Relaxed structures: amorphous Fe80B13W7

A learned potential made each cell by melting and quenching, and DFT then relaxed it at 0 K.

A cell of the glass, with its volume free (B14Fe83W7), relaxed in r2SCAN:
104
Lattice="10.585 0 0 0 10.585 0 0 0 10.585" pbc="T T T"
Fe 7.811 1.913 0.222
B 2.599 9.243 0.237
Fe 5.206 1.227 0.476
Fe 2.641 4.551 0.518
Fe 1.191 0.35 0.621
Fe 8.813 4.445 0.6
Fe 6.433 7.929 0.556
B 8.198 6.657 0.89
Fe 10.445 6.734 0.943
Fe 7.704 10.203 1.316
Fe 2.379 2.182 1.444
Fe 4.044 7.935 1.433
Fe 0.501 4.146 1.515
Fe 6.423 5.721 1.541
Fe 4.7 3.641 1.572
B 4.064 5.755 1.684
B 2.184 6.22 1.691
Fe 9.952 9.358 1.697
Fe 3.406 10.378 1.872
Fe 1.625 8.378 1.966
W 9.532 1.598 2.054
Fe 7.231 3.512 2.339
B 4.261 1.742 2.397
Fe 5.763 9.614 2.434
Fe 6.497 1.321 2.516
Fe 7.945 8.077 2.6
W 8.827 5.747 2.801
Fe 2.726 4.241 2.875
Fe 0.814 0.194 3.039
B 0.907 2.605 3.005
Fe 0.827 5.955 3.22
Fe 5.613 7.266 3.17
Fe 9.641 3.628 3.426
Fe 3.187 6.926 3.387
B 4.592 0.559 3.613
Fe 4.959 5.024 3.7
Fe 10.271 8.176 3.729
Fe 8.555 10.296 3.671
Fe 2.631 1.748 3.912
Fe 5.318 2.579 4.214
B 6.669 8.807 4.252
Fe 1.864 9.098 4.301
Fe 4.376 9.058 4.256
Fe 8.049 1.956 4.365
Fe 7.599 4.299 4.569
B 2.662 5.392 4.553
Fe 10.55 1.653 4.732
Fe 6.29 0.237 4.912
B 10.393 9.934 4.856
W 0.901 4.027 5.006
Fe 6.915 6.636 5.073
W 9.513 6.327 5.168
Fe 3.485 3.603 5.394
Fe 1.471 6.896 5.356
Fe 8.378 8.778 5.544
Fe 3.774 0.44 5.608
Fe 4.199 6.523 5.691
B 1.827 2.166 5.923
Fe 5.786 4.446 5.933
Fe 1.295 0.129 6.113
B 2.395 5.26 6.24
Fe 9.255 0.39 6.303
Fe 5.729 8.563 6.252
Fe 3.033 8.69 6.343
Fe 7.448 2.494 6.634
Fe 0.187 8.501 6.636
Fe 8.169 4.885 6.858
W 4.859 2.245 7.011
Fe 0.11 5.351 7.109
Fe 10.535 2.502 7.233
Fe 6.949 10.577 7.202
Fe 8.465 7.196 7.421
Fe 2.036 3.705 7.531
Fe 6.086 6.323 7.453
Fe 4.057 4.949 7.574
Fe 2.609 1.355 7.705
Fe 2.056 6.59 7.75
Fe 4.649 10.211 7.911
Fe 4.179 7.665 8.164
Fe 9.045 9.421 8.221
Fe 6.214 4.116 8.27
Fe 8.661 1.29 8.488
Fe 2.231 9.247 8.536
Fe 0.487 0.454 8.558
B 9.295 5.5 8.562
Fe 6.534 8.278 8.639
Fe 6.309 1.84 8.924
Fe 8.49 3.607 8.921
Fe 10.484 7.183 8.879
B 2.723 4.9 9.167
Fe 4.148 3.131 9.485
Fe 0.496 4.813 9.558
Fe 7.543 5.984 9.573
Fe 1.822 2.695 9.677
Fe 6.992 10.288 9.691
Fe 3.209 0.607 9.866
W 4.828 5.845 9.984
Fe 10.198 2.414 10.233
W 2.382 7.03 10.204
Fe 0.527 8.951 10.184
Fe 4.622 9.241 10.153
Fe 8.658 8.286 10.322
Fe 9.434 0.111 10.367
Fe 6.431 3.776 10.568

A cell of the glass, with its volume free (B12Fe78W7), relaxed in r2SCAN:
97
Lattice="10.3553 0 0 0 10.3553 0 0 0 10.3553" pbc="T T T"
Fe 9.949 6.468 0.147
Fe 5.153 9.33 0.079
Fe 6.052 1.254 0.496
Fe 3.292 1.188 0.604
Fe 10.174 3.948 0.578
Fe 6.17 3.897 0.769
Fe 2.517 8.911 0.755
Fe 8.001 5.411 0.887
Fe 2.165 3.341 1.111
Fe 8.317 8.066 1.066
Fe 8.759 0.89 1.174
Fe 1.789 5.817 1.285
Fe 1.049 0.158 1.591
Fe 4.383 5.408 1.747
Fe 4.386 7.942 1.808
Fe 0.549 7.788 1.939
B 10.03 5.586 2.007
Fe 4.409 2.907 2.063
Fe 6.945 9.782 2.196
Fe 4.725 0.312 2.347
B 0.692 4.288 2.531
Fe 6.537 7.21 2.477
Fe 6.737 2.14 2.585
Fe 0.396 2.179 2.584
Fe 8.807 3.547 2.566
Fe 9.414 9.411 2.752
Fe 2.608 1.431 3.041
B 3.226 9.408 3.015
Fe 6.814 4.847 3.052
Fe 8.745 6.786 3.085
Fe 2.707 4.428 3.217
Fe 2.683 7.211 3.319
Fe 8.851 1.085 3.844
B 4.853 1.897 3.859
Fe 0.723 6.021 3.891
Fe 4.752 6.244 3.856
Fe 5.169 8.684 3.97
W 1.236 9.535 3.952
Fe 6.325 0.511 4.32
Fe 5.118 3.979 4.403
Fe 0.863 3.58 4.58
Fe 7.806 9.044 4.564
B 3.114 8.701 4.693
Fe 3.872 0.31 4.839
Fe 7.449 2.841 4.774
W 8.886 4.989 4.794
Fe 3.26 2.773 5.008
Fe 6.879 6.871 5.078
Fe 9.607 7.566 5.33
Fe 1.444 1.292 5.373
Fe 2.822 5.314 5.41
B 5.056 5.655 5.772
Fe 1.576 7.533 5.824
Fe 9.973 10.096 5.803
Fe 9.656 2.303 6.049
Fe 4.127 7.48 5.955
Fe 5.54 2.024 6.069
Fe 7.749 0.728 6.181
Fe 6.752 4.576 6.219
Fe 5.702 9.378 6.307
Fe 2.582 9.617 6.548
Fe 0.409 5.289 6.573
Fe 1.802 3.395 6.937
B 8.909 4.096 6.873
Fe 8.426 6.15 7.004
Fe 3.479 1.494 7.059
W 4.337 4.124 7.257
W 8.217 8.752 7.335
Fe 6.056 6.718 7.391
Fe 7.425 2.786 7.605
B 0.092 9.25 7.599
Fe 2.695 6.191 7.734
Fe 1.099 0.787 7.849
Fe 0.093 7.124 8.099
W 6.247 0.44 8.291
Fe 9.001 0.757 8.328
Fe 10.162 2.974 8.306
Fe 4.374 8.248 8.275
Fe 1.976 8.662 8.558
B 4.613 5.936 8.672
B 6.389 8.492 8.681
Fe 3.65 0.126 8.903
Fe 6.527 4.741 8.901
Fe 9 4.886 8.89
Fe 2.442 2.515 9.111
Fe 5.087 2.529 9.088
Fe 1.291 4.948 9.237
Fe 8.067 7.153 9.185
B 1.745 0.148 9.834
W 10.193 9.199 9.891
Fe 7.996 2.66 10.015
Fe 3.861 4.489 9.96
Fe 7.595 9.686 9.971
Fe 3.333 6.916 10.076
B 1.299 7.353 10.055
Fe 0.348 1.674 10.248
W 5.902 6.835 10.25

A cell of the glass, with its volume free (B14Fe82W7), relaxed in r2SCAN:
103
Lattice="10.5142 0 0 0 10.5142 0 0 0 10.5142" pbc="T T T"
Fe 3.201 10.4 0.039
Fe 10.074 3.041 0.157
Fe 7.494 7.125 0.222
Fe 8.685 4.948 0.268
Fe 3.532 8.158 0.456
Fe 7.324 10.458 0.606
Fe 9.549 9.319 0.75
W 5.079 1.715 1.106
B 1.384 2.413 1.174
Fe 3.437 5.752 1.332
Fe 9.156 1.286 1.438
Fe 6.356 5.232 1.37
Fe 7.441 3.051 1.536
W 0.695 5.071 1.59
W 1.324 7.978 1.637
Fe 5.23 9.766 1.624
B 2.863 1.267 1.731
Fe 0.939 0.129 1.845
Fe 5.384 7.375 1.819
Fe 3.016 3.292 2.126
B 9.186 4.243 2.24
Fe 9.159 6.534 2.189
Fe 7.418 8.637 2.317
B 8.589 10.207 2.521
B 7.092 6.653 2.644
Fe 3.163 9.969 2.638
Fe 0.1 2.72 2.675
Fe 5.241 3.816 2.827
Fe 6.883 0.868 3.104
Fe 3.484 7.751 3.216
Fe 9.844 8.598 3.21
Fe 4.527 1.284 3.621
Fe 8.385 2.784 3.645
Fe 1.279 6.517 3.628
Fe 3.409 5.327 3.693
Fe 10.042 0.483 3.775
Fe 7.509 4.938 3.757
Fe 2.087 1.45 3.865
Fe 5.552 9.221 3.89
Fe 1.616 3.906 4.072
B 3.649 3.124 4.241
Fe 9.898 4.889 4.189
Fe 5.521 6.406 4.218
Fe 1.48 9.086 4.191
Fe 8.008 7.273 4.459
Fe 7.939 9.698 4.654
Fe 5.958 3.046 4.955
Fe 10.333 2.478 5.102
W 3.548 9.892 5.359
Fe 7.941 1.528 5.493
B 1.835 5.332 5.494
Fe 3.06 7.073 5.6
Fe 0.284 6.829 5.742
Fe 10.131 9.031 5.673
Fe 1.204 0.512 5.847
B 9.654 0.474 5.796
Fe 4.035 4.523 5.838
B 8.82 5.86 5.88
Fe 5.764 8.25 5.977
Fe 3.812 1.895 6.058
Fe 8.297 3.783 6.123
W 5.828 0.412 6.233
Fe 1.793 3.125 6.308
Fe 6.735 5.54 6.264
B 4.89 6.481 6.409
Fe 8.287 7.9 6.741
Fe 10.451 4.613 6.781
Fe 1.909 8.705 6.951
Fe 8.246 10.302 7.113
Fe 9.971 1.834 7.336
W 6.032 3.029 7.491
Fe 2.054 5.526 7.611
B 7.861 1.793 7.736
B 6.562 9.145 7.704
Fe 10.429 9.978 7.913
W 2.293 0.859 8.01
Fe 4.863 5.21 7.961
Fe 6.344 7.123 8.088
Fe 0.158 7.426 8.081
Fe 3.365 3.423 8.18
Fe 8.657 6.025 8.212
Fe 3.684 7.397 8.219
Fe 4.293 9.711 8.237
Fe 0.973 3.025 8.614
Fe 8.816 3.526 8.584
Fe 6.643 0.332 8.747
Fe 4.579 1.528 8.871
Fe 8.405 8.747 9.08
Fe 6.826 4.93 9.287
Fe 0.123 5.127 9.292
B 3.435 5.403 9.319
Fe 8.933 0.877 9.41
Fe 1.426 9.058 9.656
Fe 6.988 2.476 9.838
Fe 5.835 8.655 9.839
Fe 1.896 6.68 9.934
Fe 0.69 0.889 10.032
Fe 5.067 6.405 10.116
B 5.257 0.072 10.192
Fe 2.779 2.13 10.31
Fe 4.771 3.849 10.251
Fe 2.145 4.28 10.292
Fe 10.005 7.126 10.423

A cell of the glass, with its volume free (B12Fe78W7), relaxed in r2SCAN:
97
Lattice="10.3329 0 0 0 10.3329 0 0 0 10.3329" pbc="T T T"
Fe 5.477 6.176 0.396
Fe 2.165 9.608 0.444
B 0.998 5.019 0.715
Fe 4.51 10.112 0.675
Fe 0.507 1.276 1.104
Fe 6.943 0.06 1.243
W 4.972 3.958 1.298
Fe 3.098 5.727 1.294
Fe 1.524 7.509 1.268
Fe 9.598 9.412 1.277
Fe 9.606 6.554 1.43
Fe 9.62 3.688 1.456
Fe 2.111 3.318 1.627
Fe 4.111 7.903 1.642
Fe 7.081 2.605 1.727
Fe 7.216 7.81 1.674
Fe 7.45 5.234 2.021
Fe 4.838 1.552 2.121
B 1.135 9.608 2.11
Fe 2.515 0.996 2.289
Fe 8.846 1.197 2.42
Fe 5.294 6.15 2.833
W 1.022 5.354 2.977
Fe 5.605 9.3 2.968
Fe 2.845 9.218 3.167
Fe 0.332 2.435 3.328
Fe 3.465 4.461 3.332
Fe 0.449 7.999 3.363
Fe 8.186 9.337 3.376
B 3.448 2.426 3.509
Fe 8.337 3.333 3.57
Fe 6.784 1.089 3.678
Fe 8.96 6.486 3.724
Fe 0.236 0.022 3.752
Fe 5.519 3.276 3.827
Fe 2.834 6.904 3.801
B 1.955 3.357 4.121
Fe 6.816 7.363 4.232
Fe 4.459 0.679 4.323
Fe 2.134 1.126 4.749
Fe 9.955 4.549 4.824
Fe 7.199 4.995 4.795
Fe 4.546 8.255 4.851
B 7.104 2.74 5.043
Fe 4.687 5.46 4.969
Fe 8.707 1.136 5.111
Fe 0.677 6.749 5.436
Fe 9.216 8.73 5.409
Fe 1.791 8.97 5.365
Fe 2.252 5 5.496
Fe 3.568 2.857 5.604
W 6.583 9.449 5.686
Fe 0.806 2.812 5.833
B 3.736 6.82 5.988
Fe 6.047 1.411 6.138
Fe 8.68 6.416 6.175
Fe 0.263 0.256 6.351
Fe 8.488 3.436 6.391
W 5.755 3.887 6.538
Fe 6.082 6.6 6.459
Fe 3.884 10.304 6.475
B 1.723 5.841 7.274
Fe 2.55 7.723 7.31
Fe 8.343 0.178 7.407
Fe 2.085 1.361 7.423
Fe 10.258 4.891 7.382
Fe 10.332 8.206 7.438
Fe 4.88 8.245 7.524
B 1.773 9.595 7.475
Fe 3.867 5.561 7.616
Fe 9.886 2.086 7.733
Fe 2.05 3.747 7.711
Fe 7.529 8.017 7.794
W 4.321 2.296 8.048
Fe 7.632 5.174 7.964
Fe 7.12 2.458 8.217
Fe 5.994 0.078 8.333
B 9.168 6.6 8.294
B 5.811 6.663 8.618
B 8.916 3.568 8.688
Fe 3.425 9.888 8.784
Fe 5.52 4.572 8.956
B 1.612 8.476 9.033
W 0.405 0.112 9.103
Fe 1.414 6.171 9.271
Fe 3.527 7.374 9.605
Fe 8.114 9.452 9.649
Fe 0.698 3.211 9.683
Fe 9.946 7.839 9.75
Fe 3.218 4.217 9.763
Fe 9.528 5.177 9.807
Fe 5.831 8.465 9.848
Fe 7.652 6.697 9.92
W 8.64 1.603 10.073
Fe 2.731 1.673 10.123
Fe 5.644 1.963 10.112
Fe 7.403 3.995 10.21
